Relaxed structures: P213 CoSi(110) on Fm-3m Na2S(110)

1 cell of CoSi(110) on 1 of Na2S(110), with [001] along [1-10]; the film is strained by +4.6% and +4.6% in the plane and −2.7% along its normal. The learned potential PET-MAD placed the film on the substrate, for up to three pairs of terminations. DFT then relaxed up to 6 Å on each side of the interface, with the rest of the substrate held and the rest of the film rigid, and the same atoms of each slab alone.

The interface (16 Co, 16 Na, 8 S and 16 Si atoms), relaxed in r2SCAN+rVV10:
56
Lattice="4.5791 0 0 0 6.4759 0 0 0 43.2" pbc="T T F"
Na 0.003 1.747 6.927
Na 0.004 4.723 6.933
S 2.294 3.237 6.955
S 0 0.001 9.108
Na 2.29 1.627 9.188
Na 2.289 4.849 9.185
Na 0 1.619 11.456
S 2.29 3.238 11.456
Na 0 4.857 11.456
S 0 0 13.746
Na 2.29 1.619 13.746
Na 2.29 4.857 13.746
Na 0 1.619 16.035
S 2.29 3.238 16.035
Na 0 4.857 16.035
S 0 0 18.325
Na 2.29 1.619 18.325
Na 2.29 4.857 18.325
Na 4.56 4.787 20.516
Na 4.563 1.688 20.579
S 2.273 3.229 20.623
S 0.012 0.014 22.664
Na 2.233 4.871 22.832
Na 2.241 1.694 23.358
Si 4.418 6.379 24.862
Si 3.516 3.81 25.421
Co 2.232 5.779 25.504
Co 1.198 3.286 25.976
Co 3.557 1.588 26.141
Si 1.311 1.072 26.642
Co 4.565 5.479 26.905
Si 2.148 4.766 27.443
Si 4.443 3.19 27.758
Si 3.612 0.573 28.298
Co 2.25 2.494 28.294
Co 1.258 6.431 28.952
Co 3.571 4.847 29.207
Co 4.548 2.269 29.815
Si 1.314 4.228 29.811
Si 2.163 1.572 30.385
Si 4.45 6.467 30.756
Si 3.619 3.809 31.325
Co 2.263 5.74 31.296
Co 1.263 3.192 31.927
Co 3.556 1.598 32.169
Si 1.334 0.967 32.824
Co 4.556 5.541 32.808
Si 2.169 4.842 33.374
Si 4.446 3.212 33.73
Co 2.254 2.506 34.223
Si 3.639 0.514 34.498
Co 1.307 6.457 34.973
Co 3.515 4.753 35.123
Co 4.564 2.272 35.737
Si 1.261 4.221 35.71
Si 2.233 1.694 36.297

The strained slab of P213 CoSi(110) alone (16 Co and 16 Si atoms), relaxed in r2SCAN+rVV10:
32
Lattice="4.5791 0 0 0 6.4759 0 0 0 25.6" pbc="T T F"
Si 4.492 6.318 7.062
Si 3.518 3.798 7.619
Co 2.238 5.753 7.624
Co 1.194 3.285 8.239
Co 3.574 1.57 8.375
Si 1.331 1.051 8.867
Co 4.528 5.512 9.152
Si 2.139 4.811 9.635
Si 4.426 3.19 9.99
Si 3.598 0.59 10.537
Co 2.245 2.497 10.547
Co 1.24 6.426 11.192
Co 3.541 4.846 11.437
Si 1.301 4.224 12.036
Co 4.532 2.274 12.056
Si 2.14 1.567 12.621
Si 4.427 6.462 12.993
Co 2.24 5.735 13.533
Si 3.596 3.804 13.562
Co 1.24 3.187 14.163
Co 3.533 1.593 14.406
Co 4.534 5.536 15.045
Si 1.311 0.962 15.061
Si 2.146 4.837 15.611
Si 4.423 3.207 15.967
Co 2.232 2.501 16.46
Si 3.616 0.508 16.735
Co 1.284 6.451 17.21
Co 3.492 4.748 17.36
Si 1.238 4.216 17.947
Co 4.541 2.266 17.974
Si 2.21 1.689 18.534
